Relaxed crystal structures

Tl3BiI6 (P21/c), relaxed in r2SCAN+rVV10:
{"group": "P2_1/c", "cell": {"a": 13.528, "b": 8.985, "c": 13.498, "beta": 104.54}, "sites": [["Tl", "4e", 0.0486, 0.1516, 0.3141], ["Tl", "4e", 0.2013, 0.635, 0.9797], ["Tl", "4e", 0.3489, 0.1187, 0.1292], ["Bi", "4e", 0.2694, 0.5036, 0.2984], ["I", "4e", 0.1014, 0.5087, 0.4169], ["I", "4e", 0.1049, 0.1498, 0.6138], ["I", "4e", 0.1889, 0.6852, 0.7055], ["I", "4e", 0.3184, 0.19, 0.3856], ["I", "4e", 0.4076, 0.6717, 0.4709], ["I", "4e", 0.4335, 0.0144, 0.6813]]}

AgBiI4 (P4122), relaxed in r2SCAN+rVV10:
{"group": "P4_122", "cell": {"a": 8.661, "c": 12.122}, "sites": [["Ag", "4a", 0, 0.2314, 0], ["Bi", "4b", 0.5, 0.2348, 0], ["I", "8d", 0.2501, -0.0058, 0.0003], ["I", "8d", 0.246, 0.5017, 0.0046]]}

BiCuI4 (P4122), relaxed in r2SCAN+rVV10:
{"group": "P4_122", "cell": {"a": 8.583, "c": 12.061}, "sites": [["Cu", "4c", -0.0103, -0.0103, 0.375], ["Bi", "4b", 0.5, 0.2432, 0], ["I", "8d", 0.2477, -0.0188, 0.0046], ["I", "8d", 0.2451, 0.4956, 0.0052]]}

Ca3BiI3 (I4132), relaxed in r2SCAN+rVV10:
{"group": "I4_132", "cell": {"a": 12.742}, "sites": [["Bi", "8a", 0.125, 0.125, 0.125], ["Ca", "24g", 0.125, 0.1189, 0.3689], ["I", "24h", 0.125, 0.3785, 0.8715]]}

BiMg3I3 (I4132), relaxed in r2SCAN+rVV10:
{"group": "I4_132", "cell": {"a": 12.027}, "sites": [["Bi", "8a", 0.125, 0.125, 0.125], ["Mg", "24g", 0.125, 0.1139, 0.3639], ["I", "24h", 0.125, 0.3764, 0.8736]]}

BiMg3I3 (I4132), relaxed in r2SCAN+rVV10:
{"group": "I4_132", "cell": {"a": 12.919}, "sites": [["Bi", "8a", 0.125, 0.125, 0.125], ["Mg", "24f", -0.0156, 0, 0.25], ["I", "24h", 0.125, 0.3782, 0.8718]]}

BiSnI5 (C2/m), relaxed in r2SCAN+rVV10:
{"group": "C2/m", "cell": {"a": 7.637, "b": 22.078, "c": 7.016, "beta": 90.02}, "sites": [["Sn", "4g", 0, 0.1928, 0], ["Bi", "4g", 0, 0.4023, 0], ["I", "4i", 0.3357, 0, 0.2563], ["I", "8j", 0.3352, 0.1951, 0.268], ["I", "8j", 0.3306, 0.4021, 0.2543]]}

Ca5Bi2I4 (P2/m), relaxed in r2SCAN+rVV10:
{"group": "P2/m", "cell": {"a": 8.007, "b": 4.632, "c": 11.032, "beta": 91.36}, "sites": [["Bi", "1a", 0, 0, 0], ["Bi", "1e", 0.5, 0.5, 0], ["Ca", "2m", 0.3403, 0, 0.1423], ["Ca", "2n", 0.8357, 0.5, 0.1467], ["Ca", "1c", 0, 0, 0.5], ["I", "2m", 0.6828, 0, 0.3361], ["I", "2n", 0.1646, 0.5, 0.3449]]}

Ca4BiI5 (C2/m), relaxed in r2SCAN+rVV10:
{"group": "C2/m", "cell": {"a": 19.594, "b": 4.524, "c": 8.925, "beta": 104.22}, "sites": [["Bi", "2a", 0, 0, 0], ["Ca", "4i", 0.0042, 0.5, 0.2414], ["Ca", "4i", 0.163, 0, 0.0968], ["I", "2c", 0, 0, 0.5], ["I", "4i", 0.1707, 0.5, 0.3424], ["I", "4i", 0.169, 0.5, 0.842]]}

Ca3BiI3 (P63/mmc), relaxed in r2SCAN+rVV10:
{"group": "P6_3/mmc", "cell": {"a": 8.748, "c": 8.074}, "sites": [["Bi", "2a", 0, 0, 0], ["Ca", "6h", 0.1568, 0.3136, 0.25], ["I", "6g", 0.5, 0, 0]]}

Ca3BiI3 (P21/m), relaxed in r2SCAN+rVV10:
{"group": "P2_1/m", "cell": {"a": 9.063, "b": 4.575, "c": 12.691, "beta": 90.77}, "sites": [["Bi", "2e", 0.1321, 0.25, 0.1282], ["Ca", "2e", 0.1021, 0.25, 0.8817], ["Ca", "2e", 0.6386, 0.25, 0.8635], ["Ca", "2e", 0.1423, 0.25, 0.3713], ["I", "2e", 0.6237, 0.25, 0.1257], ["I", "2e", 0.1127, 0.25, 0.622], ["I", "2e", 0.6201, 0.25, 0.6151]]}

Ca3BiI3 (Pm-3m), relaxed in r2SCAN+rVV10:
{"group": "Pm-3m", "cell": {"a": 6.365}, "sites": [["Bi", "1a", 0, 0, 0], ["Ca", "3d", 0.5, 0, 0], ["I", "3c", 0, 0.5, 0.5]]}

Ca3BiI3 (Pmmm), relaxed in r2SCAN+rVV10:
{"group": "Pmmm", "cell": {"a": 8.953, "b": 4.532, "c": 6.366}, "sites": [["Bi", "1a", 0, 0, 0], ["Ca", "2k", 0.2379, 0.5, 0], ["Ca", "1c", 0, 0, 0.5], ["I", "1b", 0.5, 0, 0], ["I", "2l", 0.2572, 0.5, 0.5]]}
